Relaxed structures: I4/mmm In(001) on P6322 Ni3N(0001)

5 cells of In(001) on 3 of Ni3N(0001), with [110] along [11-20]; the film is strained by +1.6% and −2.3% in the plane and +1.1% along its normal. The learned potential PET-MAD placed the film on the substrate, for up to three pairs of terminations. DFT then relaxed up to 6 Å on each side of the interface, with the rest of the substrate held and the rest of the film rigid, and the same atoms of each slab alone.

The interface (In25N18Ni54), relaxed in r2SCAN+rVV10:
97
Lattice="4.5703 0 0 -2.2852 11.8741 0 0 0 36" pbc="T T F"
N 0.002 2.637 6.579
N 2.287 6.595 6.579
N 0.002 10.553 6.579
Ni 0.729 1.319 7.47
Ni 3.07 2.667 7.474
Ni 0.775 3.929 7.47
Ni 3.014 5.277 7.47
Ni 0.784 6.625 7.474
Ni -1.51 7.887 7.47
Ni 0.729 9.235 7.47
Ni -1.501 10.583 7.474
Ni 0.775 11.845 7.47
N 2.284 1.321 8.506
N -0.001 5.279 8.506
N 2.285 9.237 8.506
Ni 1.498 0.013 9.6
Ni 3.81 1.293 9.599
Ni 1.545 2.655 9.595
Ni 3.783 3.971 9.6
Ni 1.524 5.251 9.599
Ni -0.74 6.613 9.595
Ni 1.498 7.929 9.6
Ni -0.761 9.21 9.599
Ni 1.545 10.571 9.595
N 0 2.64 10.64
N 2.285 6.598 10.64
N 0 10.556 10.64
Ni 3.073 0 11.692
Ni 0.749 1.297 11.692
Ni 3.034 2.661 11.692
Ni 0.788 3.958 11.692
Ni 3.034 5.255 11.692
Ni 0.749 6.619 11.692
Ni -1.497 7.916 11.692
Ni 0.749 9.213 11.692
Ni -1.537 10.577 11.692
N 2.285 1.319 12.749
N 0 5.277 12.749
N 2.285 9.235 12.749
Ni 1.495 0.007 13.802
Ni 3.817 1.305 13.807
Ni 1.537 2.658 13.807
Ni 3.785 3.959 13.804
Ni 1.531 5.249 13.802
Ni -0.746 6.615 13.801
Ni 1.501 7.915 13.798
Ni -0.753 9.215 13.799
Ni 1.537 10.58 13.796
N 2.287 6.589 14.849
N -0.004 10.558 14.849
N 0 2.646 14.862
Ni 3.064 0.002 15.899
Ni 0.756 1.317 15.912
Ni 3.04 2.656 15.916
Ni 0.779 3.954 15.926
Ni 3.041 5.26 15.908
Ni 0.761 6.594 15.9
Ni -1.516 7.911 15.896
Ni 0.752 9.22 15.89
Ni -1.545 10.577 15.889
N 2.293 1.333 17.013
N -0.008 5.266 17.018
N 2.275 9.229 16.988
Ni -0.722 6.66 17.945
Ni -0.749 9.237 17.926
Ni -0.738 11.825 17.934
Ni 3.848 1.253 17.997
Ni 1.486 2.664 18.006
Ni 3.744 3.94 18.004
Ni 1.551 5.305 17.999
Ni 1.491 7.913 17.995
Ni 1.501 10.558 17.99
In 2.538 6.74 20.092
In 0.488 9.211 20.112
In -2.008 11.659 20.098
In 2.807 2.187 20.166
In 0.532 4.309 20.155
In 0.327 6.85 22.314
In 2.704 9.2 22.328
In 0.339 11.554 22.341
In 0.445 2.04 22.423
In 2.725 4.5 22.409
In 2.678 2.077 24.747
In 0.392 4.452 24.747
In 2.677 6.827 24.747
In 0.392 9.201 24.747
In -1.893 11.576 24.747
In 0.392 2.071 27.098
In 2.677 4.446 27.098
In 0.392 6.821 27.098
In 2.677 9.195 27.098
In 0.392 11.57 27.098
In 2.678 2.076 29.472
In 0.393 4.451 29.472
In 2.678 6.825 29.472
In 0.393 9.2 29.472
In -1.892 11.575 29.472

The strained slab of I4/mmm In(001) alone (In25), relaxed in r2SCAN+rVV10:
25
Lattice="4.5703 0 0 -2.2852 11.8741 0 0 0 23.04" pbc="T T F"
In 2.635 2.104 6.729
In 0.35 4.479 6.729
In 2.635 6.854 6.729
In 0.35 9.229 6.729
In -1.935 11.604 6.729
In 0.35 2.103 9.091
In 2.635 4.478 9.091
In 0.35 6.853 9.091
In 2.635 9.228 9.091
In 0.35 11.603 9.091
In 2.636 2.103 11.52
In 0.351 4.478 11.52
In 2.636 6.853 11.52
In 0.351 9.228 11.52
In -1.935 11.603 11.52
In 0.35 2.098 13.871
In 2.636 4.472 13.871
In 0.35 6.847 13.871
In 2.636 9.222 13.871
In 0.35 11.597 13.871
In 2.636 2.102 16.245
In 0.351 4.477 16.245
In 2.636 6.852 16.245
In 0.351 9.227 16.245
In -1.934 11.602 16.245

The interface (In25N18Ni54), relaxed in r2SCAN+rVV10:
97
Lattice="4.5703 0 0 -2.2852 11.8741 0 0 0 35.84" pbc="T T F"
Ni 0.689 1.301 6.739
Ni 3.069 2.71 6.739
Ni 0.813 3.901 6.742
Ni 2.974 5.259 6.739
Ni 0.784 6.668 6.739
Ni -1.472 7.859 6.742
Ni 0.689 9.218 6.739
Ni -1.501 10.626 6.739
Ni 0.813 11.817 6.742
N 2.285 1.319 7.568
N -0.001 5.277 7.568
N 2.285 9.235 7.568
Ni 1.507 0.007 8.756
Ni 3.81 1.304 8.756
Ni 1.535 2.646 8.754
Ni 3.792 3.965 8.756
Ni 1.525 5.262 8.756
Ni -0.75 6.604 8.754
Ni 1.507 7.923 8.756
Ni -0.76 9.22 8.756
Ni 1.535 10.562 8.754
N 0 2.639 9.792
N 2.285 6.597 9.792
N 0 10.555 9.792
Ni 3.072 0.001 10.844
Ni 0.749 1.296 10.847
Ni 3.033 2.661 10.845
Ni 0.787 3.959 10.844
Ni 3.035 5.254 10.847
Ni 0.747 6.619 10.845
Ni -1.498 7.917 10.844
Ni 0.749 9.212 10.847
Ni -1.538 10.577 10.845
N 2.285 1.319 11.893
N 0 5.277 11.893
N 2.285 9.235 11.893
Ni 1.535 5.256 12.945
Ni -0.744 6.617 12.944
Ni 1.508 7.917 12.946
Ni -0.751 9.225 12.948
Ni 1.507 0 12.955
Ni 3.819 1.304 12.955
Ni 1.534 2.655 12.95
Ni 3.796 3.953 12.953
Ni 1.532 10.572 12.951
N 0.008 2.64 14.014
N 2.295 6.592 13.991
N 0 10.553 14.01
Ni 3.053 5.253 15.044
Ni -1.506 7.922 15.046
Ni 0.76 1.3 15.073
Ni 3.035 2.645 15.069
Ni 0.817 3.948 15.075
Ni 0.764 6.618 15.052
Ni 0.762 9.207 15.06
Ni -1.54 10.578 15.071
Ni 0.799 11.87 15.066
N 2.298 1.307 16.109
N 0.023 5.282 16.092
N 2.281 9.232 16.11
Ni 3.804 3.955 17.11
Ni -0.739 6.612 17.129
Ni -0.739 9.208 17.108
Ni 3.825 1.311 17.203
Ni 1.545 5.311 17.196
Ni 1.595 7.888 17.226
Ni -0.715 11.845 17.173
Ni 1.507 2.576 17.255
Ni 1.473 10.493 17.257
N -0.067 2.688 18.225
N 2.375 6.567 18.214
N -0.091 10.49 18.249
In -1.827 11.379 19.535
In 2.82 1.799 19.612
In 0.896 4.279 19.559
In 0.79 8.821 19.565
In -1.202 6.533 20.161
In 3.131 3.985 21.948
In -1.527 9.105 21.911
In 0.724 1.725 21.984
In 0.694 11.297 21.996
In 1.022 6.527 22.245
In 3.158 1.801 24.457
In 0.872 4.176 24.457
In 3.158 6.55 24.457
In 0.872 8.925 24.457
In -1.413 11.3 24.457
In 0.872 1.795 26.808
In 3.157 4.17 26.808
In 0.872 6.544 26.808
In -1.413 8.919 26.808
In 0.872 11.294 26.808
In 3.158 1.8 29.181
In 0.873 4.174 29.181
In 3.158 6.549 29.181
In 0.873 8.924 29.181
In -1.412 11.299 29.181
